Relaxed crystal structures

Mn2TiAl (Fm-3m), relaxed in r2SCAN:
{"group": "Fm-3m", "cell": {"a": 6.09}, "sites": [["Al", "4a", 0, 0, 0], ["Ti", "4b", 0.5, 0.5, 0.5], ["Mn", "8c", 0.25, 0.25, 0.25]]}

Ti2Mn4AlSi (P4/mmm), relaxed in r2SCAN:
{"group": "P4/mmm", "cell": {"a": 4.223, "c": 5.998}, "sites": [["Al", "1a", 0, 0, 0], ["Si", "1d", 0.5, 0.5, 0.5], ["Ti", "1c", 0.5, 0.5, 0], ["Ti", "1b", 0, 0, 0.5], ["Mn", "4i", 0, 0.5, 0.2553]]}

TiMnFeAl (F-43m), relaxed in r2SCAN:
{"group": "F-43m", "cell": {"a": 6.037}, "sites": [["Al", "4a", 0, 0, 0], ["Ti", "4b", 0.5, 0.5, 0.5], ["Mn", "4c", 0.25, 0.25, 0.25], ["Fe", "4d", 0.75, 0.75, 0.75]]}

Ti3Mn4Al (P4/mmm), relaxed in r2SCAN:
{"group": "P4/mmm", "cell": {"a": 4.323, "c": 6.035}, "sites": [["Al", "1a", 0, 0, 0], ["Ti", "1d", 0.5, 0.5, 0.5], ["Ti", "1c", 0.5, 0.5, 0], ["Ti", "1b", 0, 0, 0.5], ["Mn", "4i", 0, 0.5, 0.2537]]}

Ti2Mn3Al (P63/mmc), relaxed in r2SCAN:
{"group": "P6_3/mmc", "cell": {"a": 4.994, "c": 8.134}, "sites": [["Ti", "4f", "1/3", "2/3", 0.0681], ["Al", "2a", 0, 0, 0], ["Mn", "6h", 0.8273, 0.6546, 0.25]]}

Ti2Cr2AlC3 (P63/mmc), relaxed in PBEsol:
{"group": "P6_3/mmc", "cell": {"a": 2.931, "c": 22.49}, "sites": [["Cr", "4e", 0, 0, 0.1581], ["Ti", "4f", "1/3", "2/3", 0.0553], ["Al", "2c", "1/3", "2/3", 0.25], ["C", "2a", 0, 0, 0], ["C", "4f", "1/3", "2/3", 0.6144]]}

Ti2Mn2FeAl (Cmcm), relaxed in r2SCAN:
{"group": "Cmcm", "cell": {"a": 5.128, "b": 8.499, "c": 7.912}, "sites": [["Ti", "8f", 0, 0.3335, 0.0593], ["Al", "4a", 0, 0, 0], ["Fe", "4c", 0, 0.8269, 0.25], ["Mn", "8g", 0.7592, 0.5854, 0.25]]}

Ti3NbMn6Al2 (P3m1), relaxed in r2SCAN:
{"group": "P3m1", "cell": {"a": 4.98, "c": 8.168}, "sites": [["Nb", "1b", "1/3", "2/3", 0.068], ["Ti", "1b", "1/3", "2/3", 0.4353], ["Ti", "1c", "2/3", "1/3", 0.5679], ["Ti", "1c", "2/3", "1/3", 0.9343], ["Al", "1a", 0, 0, 0.0001], ["Al", "1a", 0, 0, 0.5003], ["Mn", "3d", 0.8275, 0.1725, 0.2507], ["Mn", "3d", 0.1724, 0.8276, 0.7498]]}

Ti3MoMn6Al2 (P3m1), relaxed in r2SCAN:
{"group": "P3m1", "cell": {"a": 4.928, "c": 8.129}, "sites": [["Mo", "1b", "1/3", "2/3", 0.068], ["Ti", "1b", "1/3", "2/3", 0.4367], ["Ti", "1c", "2/3", "1/3", 0.5746], ["Ti", "1c", "2/3", "1/3", 0.9438], ["Al", "1a", 0, 0, 0.0055], ["Al", "1a", 0, 0, 0.506], ["Mn", "3d", 0.8276, 0.1724, 0.255], ["Mn", "3d", 0.1729, 0.8271, 0.7564]]}

Ti2Mn3Al (P63/mmc), relaxed in PBEsol:
{"group": "P6_3/mmc", "cell": {"a": 4.73, "c": 7.94}, "sites": [["Ti", "4f", "1/3", "2/3", 0.0677], ["Al", "2a", 0, 0, 0], ["Mn", "6h", 0.8248, 0.6496, 0.25]]}
